Relaxed structures: amorphous Ge50Sn6Te44

A learned potential made each cell by melting and quenching, and DFT then relaxed it at 0 K.

A cell of the glass, with its volume free (Ge50Sn6Te44), relaxed in r2SCAN+rVV10:
100
Lattice="14.3469 0 0 0 14.3469 0 0 0 14.3469" pbc="T T T"
Te 6.322 0.823 0.181
Te 11.935 3.852 0.189
Ge 12.728 8.485 0.189
Ge 10.169 14.274 0.19
Te 4.689 8.626 0.502
Ge 9.819 2.333 0.813
Te 0.828 9.392 0.99
Te 13.952 13.894 1.541
Ge 0.648 2.785 1.706
Te 0.9 5.504 1.651
Ge 8.119 8.944 1.689
Te 3.956 12.73 1.763
Ge 12.294 11.872 2.017
Ge 6.763 12.706 1.998
Te 7.526 6.265 2.08
Ge 5.155 4.925 2.214
Ge 11.761 6.807 2.382
Ge 4.195 10.216 2.558
Te 9.928 13.162 2.649
Sn 5.759 2.248 2.966
Te 2.698 1.789 3.169
Ge 3.098 6.065 3.165
Ge 13.008 1.787 3.282
Te 8.978 2.87 3.296
Te 10.284 8.856 3.346
Ge 9.695 5.683 3.578
Te 6.612 10.212 3.567
Ge 13.269 10.259 3.83
Ge 10.68 0.946 4.183
Te 1.064 11.876 4.153
Te 6.255 14.023 4.426
Ge 2.829 4.012 4.597
Ge 13.265 6.894 4.586
Ge 2.729 9.935 4.569
Te 13.061 4.214 5.115
Ge 2.572 7.547 5.113
Te 14.019 0.7 5.546
Te 11.878 11.858 5.6
Te 5.14 7.381 5.672
Te 5.081 3.327 5.804
Te 4.23 11.476 6.137
Te 9.097 6.298 6.213
Ge 1.067 4.429 6.293
Ge 11.566 7.376 6.448
Te 8.561 10.203 6.381
Ge 10.111 0.41 6.586
Sn 7.967 13.072 6.555
Sn 3.453 0.926 6.667
Ge 0.805 6.913 6.812
Ge 0.002 12.399 6.918
Te 8.131 2.238 7.23
Sn 11.348 9.85 7.5
Ge 12.267 1.419 7.573
Ge 4.7 5.714 7.757
Te 0.063 9.728 7.799
Ge 10.042 4.238 7.94
Te 1.442 2.665 8.262
Ge 7.076 9.416 8.355
Ge 4.915 10.623 8.538
Te 12.545 6.049 8.565
Ge 6.237 12.771 8.606
Ge 6.635 7.06 8.804
Te 12.588 13.474 8.959
Te 2.136 12.942 9.15
Te 2.495 6.678 9.213
Te 4.915 0.587 9.36
Ge 8.417 5.489 9.495
Ge 7.223 1.859 9.716
Te 8.482 12.713 10.018
Ge 11.032 10.033 10.137
Ge 0.874 10.762 10.145
Ge 2.912 4.103 10.152
Ge 8.555 10.078 10.216
Ge 0.301 0.073 10.502
Ge 11.754 7.687 10.481
Te 6.389 4.136 10.629
Te 10.924 2.191 10.658
Sn 3.392 9.571 10.725
Ge 9.927 6.317 11.276
Te 5.654 7.593 11.293
Ge 8.634 1.177 11.733
Ge 11.405 12.128 11.671
Te 0.828 4.258 12.068
Te 13.763 7.922 12.116
Te 4.791 11.813 12.105
Ge 10.519 4.164 12.313
Ge 7.489 9.242 12.278
Te 14.033 12.332 12.269
Te 3.057 0.79 12.942
Ge 2.385 8.491 13.331
Ge 8.035 13.52 13.273
Sn 12.775 0.541 13.396
Te 8.148 3.396 13.369
Te 9.172 7.563 13.41
Ge 0.864 2.002 13.59
Ge 2.271 5.872 13.716
Ge 2.623 12.532 13.683
Te 4.49 4.503 14.048
Ge 6.397 10.736 13.995
Te 11.138 10.763 14.18

A cell of the glass, with its volume free (Ge50Sn6Te44), relaxed in r2SCAN+rVV10:
100
Lattice="14.3155 0 0 0 14.3155 0 0 0 14.3155" pbc="T T T"
Te 0.753 0.724 0.019
Ge 5.859 3.678 0.078
Te 11.027 13.215 0.302
Ge 8.054 7.243 0.385
Te 3.635 5.149 0.48
Ge 12.505 1.296 0.657
Te 4.97 9.278 0.744
Ge 13.231 3.938 0.858
Ge 2.223 10.045 1.065
Sn 12.666 8.534 1.286
Te 7.24 12.205 1.434
Ge 9.308 3.67 1.463
Te 4.735 1.577 1.626
Te 7.234 5.156 2.113
Te 9.837 9.078 2.082
Te 13.697 11.187 2.187
Te 2.929 12.583 2.343
Te 11.312 5.128 2.457
Te 0.878 4.211 2.7
Sn 1.878 1.335 2.832
Te 2.363 7.677 2.9
Te 8.937 1.503 3.048
Ge 5.4 12.239 3.235
Te 12.893 0.749 3.283
Ge 6.239 2.08 3.709
Te 9.983 12.479 4.196
Te 13.294 7.724 4.312
Ge 13.53 3.064 4.393
Ge 10.661 8.309 4.468
Ge 0.08 10.14 4.507
Ge 2.566 9.532 4.617
Te 3.678 5.145 4.683
Ge 4.914 10.462 4.895
Te 6.74 8.552 4.977
Te 6.335 14.029 4.963
Ge 11.466 4.305 5.078
Ge 10.109 2.145 5.443
Ge 5.566 3.554 5.689
Ge 10.686 10.483 5.655
Ge 2.791 1.582 5.753
Ge 9.832 6.253 5.783
Ge 7.374 5.383 6.014
Ge 10.687 14.022 6.233
Ge 12.975 11.023 6.338
Te 2.503 13.204 6.256
Te 13.291 13.599 6.547
Te 0.395 2.443 6.623
Te 2.183 8.371 7.032
Ge 3.544 6.038 7.134
Ge 5.35 11.329 7.157
Te 8.314 3.126 7.324
Ge 7.168 9.712 7.344
Te 13.001 5.53 7.454
Ge 5.049 13.797 7.555
Ge 9.44 10.554 7.733
Te 4.015 2.599 8.112
Ge 10.671 6.541 8.169
Te 6.082 5.931 8.343
Ge 9.78 12.957 8.336
Ge 3.436 10.402 8.414
Ge 2.02 4.479 8.488
Te 13.297 9.815 8.644
Ge 1.653 12.223 8.78
Ge 10.793 9.037 9.144
Te 7.552 14.014 9.083
Ge 6.81 8.302 9.34
Ge 9.621 4.433 9.378
Ge 13.792 3.935 9.537
Te 11.368 2.494 9.691
Ge 2.713 1.344 10.234
Te 3.771 13.245 10.206
Te 4.545 9.203 10.52
Ge 10.872 12.966 10.623
Sn 1.059 7.855 10.663
Te 3.09 5.641 10.755
Te 13.463 13.42 10.83
Ge 6.781 1.774 10.905
Sn 8.876 7.518 11.11
Te 13.104 5.973 11.24
Ge 10.729 10.512 11.223
Sn 6.599 11.526 11.2
Ge 8.148 3.881 11.415
Sn 0.271 1.952 11.726
Te 4.388 2.089 12.168
Te 6.683 5.937 12.231
Ge 10.189 0.169 12.497
Ge 11.69 2.249 12.539
Te 12.801 9.786 12.613
Ge 2.157 4.031 12.742
Te 8.644 9.936 12.769
Te 2.083 11.364 12.813
Te 7.638 0.368 13.028
Ge 4.051 7.376 13.228
Ge 9.832 3.783 13.262
Ge 13.786 12.296 13.361
Ge 0.124 5.418 13.504
Te 10.409 6.319 13.639
Te 1.32 7.855 13.629
Ge 5.51 11.606 13.806
Ge 3.576 13.267 14.034

A cell of the glass, with its volume free (Ge50Sn6Te44), relaxed in r2SCAN+rVV10:
100
Lattice="14.3926 0 0 0 14.3926 0 0 0 14.3926" pbc="T T T"
Ge 10.804 4.497 0.119
Ge 7.026 11.384 0.33
Sn 12.578 10.153 0.444
Te 1.069 12.308 0.368
Te 12.457 6.447 0.592
Te 4.868 8.015 0.736
Te 11.319 12.63 0.807
Ge 2.2 8.467 1.135
Ge 10.657 8.358 1.223
Te 4.599 12.011 1.36
Ge 11.872 2.655 1.458
Te 8.513 5.039 1.494
Ge 2.528 3.213 1.564
Ge 10.205 0.908 2.077
Te 4.852 4.29 2.141
Ge 6.219 2.018 2.171
Te 2.488 0.736 2.446
Ge 9.133 10.54 2.558
Te 14.377 10.235 2.683
Ge 8.535 2.62 2.811
Ge 9.462 7.053 3.039
Ge 12.995 4.084 3.327
Ge 1.069 4.318 3.265
Te 2.062 6.822 3.435
Te 7.319 8.575 3.363
Te 7.943 12.904 3.469
Ge 5.321 12.852 3.729
Ge 4.795 0.87 3.817
Ge 14.266 8.122 4.281
Te 11.51 0.39 4.397
Ge 12.732 6.219 4.684
Te 10.506 10.298 4.922
Sn 13.148 11.619 5.135
Ge 8.347 2.951 5.216
Ge 10.372 6.352 5.209
Ge 12.44 2.692 5.326
Te 6.818 5.091 5.31
Te 4.019 11.34 5.346
Ge 1.929 3.438 5.482
Ge 3.944 2.002 5.831
Ge 10.41 3.976 6.009
Ge 7.474 9.662 5.96
Sn 9.326 13.208 6.136
Te 0.773 14.305 6.185
Te 0.341 9.502 6.426
Te 7.291 1.061 6.649
Te 3.113 5.448 6.74
Ge 9.266 7.948 6.726
Ge 14.377 2.554 6.901
Ge 5.206 3.831 6.985
Te 13.713 5.59 7.109
Te 5.477 8.059 7.074
Ge 3.106 0.304 7.386
Ge 4.773 12.805 7.524
Ge 7.577 6.48 8.008
Te 11.853 12.924 8.184
Ge 10.822 1.243 8.338
Te 11.136 8.85 8.344
Ge 0.221 12.544 8.319
Te 7.528 11.688 8.361
Te 10.009 4.205 8.556
Te 3.22 11.107 9.042
Ge 13.227 1.884 9.146
Ge 6.511 4.384 9.122
Sn 1.662 4.414 9.224
Ge 5.504 9.481 9.374
Ge 2.751 1.565 9.529
Ge 9.128 9.959 9.619
Sn 12.135 5.937 9.681
Te 1.365 7.528 9.793
Te 0.547 0.099 10.273
Ge 6.957 2.087 10.362
Ge 3.907 7.77 10.526
Te 7.819 7.756 10.52
Te 13.331 10.609 10.47
Te 4.354 5.101 10.625
Te 9.475 0.952 10.694
Te 4.83 0.143 10.768
Te 13.629 3.671 10.964
Ge 11.894 12.829 11.013
Ge 7.718 13.011 11.242
Ge 3.649 12.114 11.55
Ge 10.226 7.42 11.92
Te 9.818 11.223 11.852
Ge 14.096 7.084 11.98
Te 9.975 4.725 12.07
Te 5.88 10.754 12.28
Ge 14.166 9.505 12.651
Ge 3.565 8.519 12.921
Te 6.906 3.04 12.988
Ge 1.968 10.589 12.978
Te 2.579 2.968 13.318
Ge 4.737 4.716 13.529
Ge 13.208 13.527 13.486
Te 1.791 6.52 13.635
Sn 3.341 0.025 13.959
Te 8.638 8.097 14.004
Te 7.994 13.861 13.992
Ge 5.887 0.998 14.324
Te 13.755 1.635 14.391

A cell of the glass, with its volume free (Ge50Sn6Te44), relaxed in r2SCAN+rVV10:
100
Lattice="14.5066 0 0 0 14.5066 0 0 0 14.5066" pbc="T T T"
Te 0.506 9.654 0.138
Ge 8.785 12.718 0.125
Te 13.998 1.635 0.261
Ge 10.359 1.949 0.441
Te 5.077 13.551 0.527
Sn 13.167 4.836 0.56
Ge 2.438 13.422 0.631
Ge 6.244 1.515 0.674
Te 11.998 7.868 0.965
Te 6.354 5.569 1.367
Ge 9.349 8.332 1.366
Te 6.12 9.712 1.614
Ge 1.557 1.017 1.686
Te 12.642 12.052 1.752
Te 2.783 3.32 1.984
Ge 8.846 5.913 2.122
Ge 9.669 3.563 2.19
Sn 2.612 8.505 2.198
Sn 12.14 0.948 2.367
Te 8.581 12.856 2.74
Ge 5.465 2.739 2.84
Ge 5.249 12.031 2.898
Te 0.265 7.111 3.012
Te 2.492 11.796 3.022
Te 12.044 3.927 3.276
Ge 6.315 7.602 3.622
Ge 10.831 11.857 3.692
Te 8.262 2.123 3.96
Te 0.664 0.672 4.128
Te 10.593 9.33 4.304
Ge 1.596 3.315 4.486
Te 4.262 5.992 4.534
Te 4.885 0.471 4.564
Te 8.635 6.338 4.774
Ge 2.633 13.485 5.201
Ge 1.133 6.135 5.299
Ge 11.898 13.53 5.276
Ge 10.937 1.904 5.506
Ge 7.783 4.009 5.731
Ge 3.601 2.455 5.869
Te 5.853 9.451 5.974
Te 13.002 6.036 6.144
Te 13.48 2.061 6.709
Ge 4.26 7.483 6.693
Te 13.241 11.721 6.669
Te 1.886 8.584 6.829
Ge 11.394 9.809 6.799
Te 9.714 14.234 6.84
Ge 5.515 3.822 6.888
Te 10.035 3.888 7.21
Ge 9.324 11.022 7.627
Te 2.534 0.989 7.766
Ge 13.038 8.149 7.849
Ge 7.631 9.104 7.918
Ge 13.519 4.291 8.175
Te 1.735 4.619 8.29
Ge 5.372 5.903 8.317
Te 6.338 1.887 8.613
Te 7.884 6.557 8.562
Sn 13.772 0.088 8.891
Ge 0.811 7.144 8.911
Ge 11.043 0.391 9.031
Te 6.655 12.586 9.109
Ge 10.175 2.672 9.547
Te 2.834 12.422 9.62
Te 11.214 7.449 9.703
Ge 6.408 10.057 9.84
Ge 3.943 1.829 9.869
Te 10.182 11.093 10.272
Te 0.062 10.078 10.36
Ge 3.982 10.202 10.52
Ge 7.937 2.754 10.623
Ge 2.218 8.428 10.58
Sn 12.07 4.313 10.663
Te 4.69 5.74 10.846
Te 13.967 2.139 10.944
Ge 10.01 13.7 10.918
Sn 2.193 3.752 11.09
Ge 4.151 14.222 11.141
Ge 0.658 12.969 11.371
Ge 12.889 8.364 11.511
Ge 6.386 13.286 11.647
Ge 8.043 10.185 11.746
Ge 8.058 0.554 11.791
Ge 6.939 4.582 12.204
Te 14.304 6.219 12.239
Te 12.023 13.771 12.636
Te 2.198 0.496 12.701
Te 9.144 8.009 12.907
Ge 1.725 7.939 12.993
Te 5.113 2.737 13.109
Te 4.018 10.494 13.12
Te 10.757 4.097 13.435
Ge 11.442 9.312 13.358
Ge 1.664 11.695 13.4
Ge 6.88 11.541 13.467
Ge 8.425 0.666 14.202
Ge 5.76 7.752 14.165
Ge 11.111 11.828 14.151
Te 3.345 6.509 14.495

A cell of the glass, with its volume free (Ge50Sn6Te44), relaxed in r2SCAN+rVV10:
100
Lattice="14.2676 0 0 0 14.2676 0 0 0 14.2676" pbc="T T T"
Ge 1.251 14.14 0.236
Te 6.106 5.082 0.257
Te 11.189 5.765 0.288
Ge 5.018 0.878 0.415
Ge 0.394 3.896 0.636
Sn 10.928 9.814 0.633
Sn 6.831 10.621 0.605
Ge 13.373 12.918 0.614
Te 7.706 0.929 0.665
Te 14.261 8.147 0.75
Ge 11.07 13.984 0.9
Sn 2.97 8.033 1.212
Ge 8.859 4.51 1.337
Ge 2.565 3.613 1.711
Ge 12.382 3.651 1.681
Ge 8.54 7.067 2.001
Ge 3.167 13.988 1.993
Te 9.134 11.573 2.302
Te 13.499 11.085 2.424
Te 6.158 8.229 2.733
Te 5.549 12.581 2.823
Te 2.882 5.769 3.135
Ge 1.621 12.031 3.243
Te 9.861 2.729 3.258
Te 10.56 8.174 3.35
Ge 7.708 0.057 3.419
Ge 2.529 1.739 3.409
Te 14.092 1.53 3.468
Sn 5.827 5.323 3.576
Te 12.979 5.597 3.744
Te 2.93 9.715 3.666
Te 5.959 2.177 3.914
Ge 9.218 10.131 4.553
Ge 6.715 9.705 4.845
Te 11.357 13.562 4.905
Ge 11.001 4.325 4.982
Ge 0.269 3.792 5.107
Te 13.022 9.376 5.426
Ge 5.315 11.839 5.39
Ge 3.264 1.638 5.887
Te 8.899 5.577 5.9
Ge 11.138 11.196 5.947
Te 1.094 12.341 5.925
Ge 13.42 0.45 6.18
Ge 5.189 6.005 6.24
Te 7.581 12.988 6.158
Ge 3.461 13.448 6.3
Ge 1.821 9.469 6.399
Ge 5.594 2.1 6.53
Te 2.593 6.522 6.6
Te 12.444 3.167 6.823
Ge 6.156 8.22 6.77
Ge 12.634 7.38 7.292
Te 4.42 9.977 7.714
Te 1.819 2.671 7.816
Ge 5.806 4.199 7.818
Ge 10.122 6.845 7.881
Te 9.136 1.881 7.964
Te 8.444 8.937 7.979
Ge 6.788 0.424 8.083
Ge 11.446 11.382 8.41
Te 3.968 13.357 8.872
Te 12.61 13.695 8.893
Ge 12.707 9.23 9.041
Ge 3.721 3.947 9.145
Ge 7.891 3.901 9.197
Te 0.95 10.233 9.219
Te 0.119 5.721 9.272
Ge 2.689 6.274 9.311
Te 9.16 12.035 9.453
Ge 3.202 8.7 9.78
Ge 1.408 13.418 9.832
Ge 9.344 5.816 10.096
Sn 10.21 0.295 10.422
Te 5.979 6.848 10.507
Te 11.392 4.085 10.797
Ge 7.972 8.685 10.757
Ge 7.081 0.201 11.012
Te 0.835 1.914 11.029
Te 6.347 10.873 11.047
Te 7.057 2.867 11.485
Ge 13.117 6.032 11.51
Te 11.96 8.419 11.487
Sn 3.644 2.767 11.604
Ge 4.336 9.471 11.882
Te 4.601 0.03 12.159
Te 2.708 5.999 12.34
Ge 1.682 12.896 12.345
Te 13.489 11.682 12.459
Ge 9.402 4.793 12.599
Ge 0.608 9.35 12.566
Ge 5.027 7.313 13.064
Te 10.165 12.4 13.107
Ge 7.572 12.976 13.302
Te 11.736 1.8 13.604
Ge 0.138 1.858 13.558
Ge 0.358 5.941 13.57
Te 2.929 10.906 13.633
Te 8.548 8.26 13.834
Ge 4.302 3.235 14.231

A cell of the glass, with its volume free (Ge50Sn6Te44), relaxed in r2SCAN+rVV10:
100
Lattice="14.2411 0 0 0 14.2411 0 0 0 14.2411" pbc="T T T"
Ge 4.039 6.734 0.154
Ge 4.948 0.469 0.269
Te 3.708 12.143 0.401
Ge 7.531 11.162 0.746
Ge 10.662 5.141 0.808
Ge 14.21 5.929 0.837
Te 3.003 2.282 0.92
Ge 0.174 11.147 0.878
Te 8.267 13.654 1.048
Te 8.402 6.56 1.185
Ge 6.632 4.492 1.901
Te 12.131 12.459 2.009
Te 13.497 2.346 2.092
Ge 4.157 5.228 2.243
Te 13.372 9.01 2.457
Ge 10.942 10.05 2.767
Ge 11.696 4.169 2.943
Te 2.991 9.645 3.023
Te 9.66 2.404 3.147
Te 7.016 10.171 3.108
Ge 3.824 12.117 3.089
Te 5.402 1.764 3.294
Te 1.686 13.598 3.639
Ge 1.403 2.67 3.746
Te 1.324 5.578 3.834
Ge 7.588 0.15 4.016
Sn 11.902 0.53 4.002
Ge 7.811 4.27 4.135
Te 5.508 6.715 4.108
Ge 6.07 12.344 4.243
Te 9.265 6.515 4.442
Sn 12.478 6.432 4.468
Te 9.651 12.534 5.302
Ge 4.357 3.031 5.417
Ge 11.074 10.232 5.434
Ge 2.566 9.057 5.494
Ge 0.116 8.491 5.626
Te 13.909 2.448 5.944
Ge 2.715 4.929 5.941
Te 13.568 11.099 6.031
Ge 6.629 3.579 6.243
Ge 3.901 7.045 6.235
Ge 7.518 1.269 6.349
Ge 1.772 13.5 6.336
Te 6.86 8.786 6.488
Ge 5.883 11.69 6.696
Ge 3.526 1.122 6.79
Ge 11.432 14.021 6.854
Te 11.685 5.129 7.069
Ge 9.424 6.798 7.147
Te 3.235 11.11 7.111
Ge 1.145 3.947 7.557
Ge 10.146 9.235 7.651
Ge 13.882 0.285 7.925
Te 9.641 1.603 7.917
Te 5.713 14.206 7.948
Ge 8.071 10.741 8.009
Sn 7.184 5.413 8.133
Ge 5.4 7.416 8.215
Te 0.7 7.848 8.2
Ge 13.765 5.496 8.712
Ge 13.541 10.59 8.753
Te 2.87 2.517 8.931
Ge 8.557 13.376 8.864
Te 11.215 12.334 8.96
Te 0.957 12.704 9.712
Te 13.237 1.967 9.93
Te 11.327 8.507 10.038
Te 6.833 3.395 10.084
Sn 8.888 6.98 10.433
Te 7.407 9.789 10.388
Te 2.945 6.078 10.496
Ge 4.685 8.175 10.607
Te 10.448 4.353 10.898
Te 2.959 10.103 10.935
Ge 11.529 0.203 11.091
Ge 5.705 12.209 11.066
Sn 12.832 6.038 11.276
Ge 1.886 0.918 11.364
Ge 1.143 8.106 11.499
Te 8.073 13.612 11.497
Sn 9.946 11.031 11.575
Te 4.582 0.53 11.83
Ge 13.532 12.975 11.792
Ge 6.342 4.751 12.261
Te 13.303 10.49 12.642
Ge 2.393 3.013 12.741
Ge 3.905 4.962 12.657
Ge 7.639 6.881 12.842
Te 14.202 4.091 13.031
Ge 5.529 8.268 13.023
Ge 9.91 3.462 13.341
Ge 5.73 10.859 13.301
Te 11.492 1.403 13.703
Te 0.725 14.066 13.663
Te 12.009 7.127 13.946
Te 7.273 2.909 13.97
Ge 10.559 13.004 14.038
Te 1.674 7.908 14.199
Te 9.668 9.84 14.236
